Relaxed structures: Cs2InBr5

In Cs2InBr5, a fraction x of the Cs atoms was replaced by Rb. Every composition used one cell of 8 atoms with 2 of these sites, and the atoms and the lattice relaxed.

Cs2InBr5 (P4/mmm), relaxed in PBEsol+D3(BJ) (VASP):
{"group": "P4/mmm", "cell": {"a": 7.415, "c": 5.388}, "sites": [["Br", "1b", 0, 0, 0.5], ["Br", "4j", 0.2513, 0.2513, 0], ["Cs", "2e", 0, 0.5, 0.5], ["In", "1a", 0, 0, 0]]}

Cs2InBr5 (P4/mmm), relaxed in optB88-vdW (CP2K):
{"group": "P4/mmm", "cell": {"a": 7.677, "c": 5.543}, "sites": [["Br", "1b", 0, 0, 0.5], ["Br", "4j", 0.2481, 0.2481, 0], ["Cs", "2e", 0, 0.5, 0.5], ["In", "1a", 0, 0, 0]]}

CsRbInBr5 (Pmmm), unstable to distortion according to a learned potential, relaxed in PBEsol+D3(BJ) (VASP):
{"group": "Pmmm", "cell": {"a": 5.35, "b": 7.32, "c": 7.416}, "sites": [["Br", "1b", 0.5, 0, 0], ["Br", "4u", 0, 0.2555, 0.25], ["Cs", "1d", 0.5, 0, 0.5], ["In", "1a", 0, 0, 0], ["Rb", "1f", 0.5, 0.5, 0]]}

CsRbInBr5 (Pmmm), unstable to distortion according to a learned potential, relaxed in optB88-vdW (CP2K):
{"group": "Pmmm", "cell": {"a": 5.492, "b": 7.543, "c": 7.681}, "sites": [["Br", "1b", 0.5, 0, 0], ["Br", "4u", 0, 0.2535, 0.2464], ["Cs", "1d", 0.5, 0, 0.5], ["In", "1a", 0, 0, 0], ["Rb", "1f", 0.5, 0.5, 0]]}

Rb2InBr5 (P4/mmm), unstable to distortion according to a learned potential, relaxed in PBEsol+D3(BJ) (VASP):
{"group": "P4/mmm", "cell": {"a": 7.317, "c": 5.315}, "sites": [["Br", "1b", 0, 0, 0.5], ["Br", "4j", 0.2542, 0.2542, 0], ["In", "1a", 0, 0, 0], ["Rb", "2e", 0, 0.5, 0.5]]}

Rb2InBr5 (P4/mmm), unstable to distortion according to a learned potential, relaxed in SOGGA11 (VASP):
{"group": "P4/mmm", "cell": {"a": 8.342, "c": 5.606}, "sites": [["Br", "1b", 0, 0, 0.5], ["Br", "4j", 0.2299, 0.2299, 0], ["In", "1a", 0, 0, 0], ["Rb", "2e", 0, 0.5, 0.5]]}

Rb2InBr5 (P4/mmm), unstable to distortion according to a learned potential, relaxed in optB88-vdW (CP2K):
{"group": "P4/mmm", "cell": {"a": 7.538, "c": 5.446}, "sites": [["Br", "1b", 0, 0, 0.5], ["Br", "4j", 0.2521, 0.2521, 0], ["In", "1a", 0, 0, 0], ["Rb", "2e", 0, 0.5, 0.5]]}
